Relaxed structures: Cmcm V2B3(010) on Fm-3m LaSe(100)

2 cells of V2B3(010) on 1 of LaSe(100), with [10-1] along [011]; the film is strained by +2.5% and +0.7% in the plane and −0.4% along its normal. The learned potential PET-MAD placed the film on the substrate, for up to three pairs of terminations. DFT then relaxed up to 6 Å on each side of the interface, with the rest of the substrate held and the rest of the film rigid, and the same atoms of each slab alone.

The interface (24 B, 4 La, 4 Se and 16 V atoms), relaxed in r2SCAN+rVV10:
48
Lattice="4.3016 0 0 0 4.3016 0 0 0 43.2" pbc="T T F"
Se 4.301 0.008 7.524
La 2.149 2.159 7.818
La 4.301 0.003 10.674
Se 2.15 2.154 10.719
La 2.134 2.163 13.672
Se 4.285 0.012 13.848
Se 2.118 2.175 16.638
La 4.271 0.022 16.989
V 2.106 2.187 19.193
V 4.257 0.036 19.333
B 2.106 0.036 19.818
B 4.257 2.187 19.818
B 3.16 1.133 20.756
B 1.052 3.241 20.756
V 1.028 1.109 21.634
V 3.183 3.265 21.634
B 3.176 1.117 22.495
B 1.035 3.258 22.495
B 2.106 0.037 23.343
B 4.256 2.187 23.343
V 4.256 0.036 24.208
V 2.106 2.187 24.208
B 2.105 0.037 25.069
B 4.256 2.188 25.069
B 3.18 1.113 26.005
B 1.03 3.264 26.005
V 1.03 1.112 26.661
V 3.181 3.263 26.661
V 3.18 1.112 28.305
V 1.029 3.263 28.305
B 1.03 1.112 28.961
B 3.18 3.263 28.961
B 4.256 0.036 29.897
B 2.105 2.187 29.897
V 2.105 0.036 30.758
V 4.256 2.187 30.758
B 4.256 0.037 31.622
B 2.105 2.188 31.622
B 1.03 1.112 32.466
B 3.181 3.263 32.466
V 3.181 1.112 33.298
V 1.03 3.263 33.298
B 1.031 1.113 34.196
B 3.182 3.264 34.196
B 4.259 0.037 35.159
B 2.108 2.188 35.159
V 2.107 0.038 35.661
V 4.258 2.189 35.661

The strained slab of Cmcm V2B3(010) alone (24 B and 16 V atoms), relaxed in r2SCAN+rVV10:
40
Lattice="4.3016 0 0 0 4.3016 0 0 0 30.24" pbc="T T F"
V 4.249 0.042 6.884
V 2.099 2.193 6.884
B 2.098 0.042 7.458
B 4.249 2.193 7.458
B 3.174 1.117 8.382
B 1.023 3.268 8.382
V 1.023 1.117 9.273
V 3.174 3.268 9.273
B 3.174 1.117 10.126
B 1.023 3.268 10.126
B 2.098 0.042 10.978
B 4.249 2.193 10.978
V 4.249 0.042 11.842
V 2.098 2.193 11.842
B 2.098 0.042 12.703
B 4.249 2.193 12.703
B 3.173 1.118 13.639
B 1.022 3.269 13.639
V 1.023 1.117 14.295
V 3.174 3.268 14.295
V 3.173 1.117 15.939
V 1.022 3.268 15.939
B 1.022 1.117 16.596
B 3.173 3.268 16.596
B 4.248 0.042 17.532
B 2.098 2.192 17.532
V 2.098 0.041 18.393
V 4.249 2.192 18.393
B 4.249 0.042 19.256
B 2.098 2.193 19.256
B 1.023 1.117 20.1
B 3.174 3.268 20.1
V 3.174 1.118 20.932
V 1.023 3.268 20.932
B 1.024 1.118 21.83
B 3.174 3.269 21.83
B 4.251 0.042 22.793
B 2.1 2.193 22.793
V 2.1 0.044 23.295
V 4.251 2.195 23.295
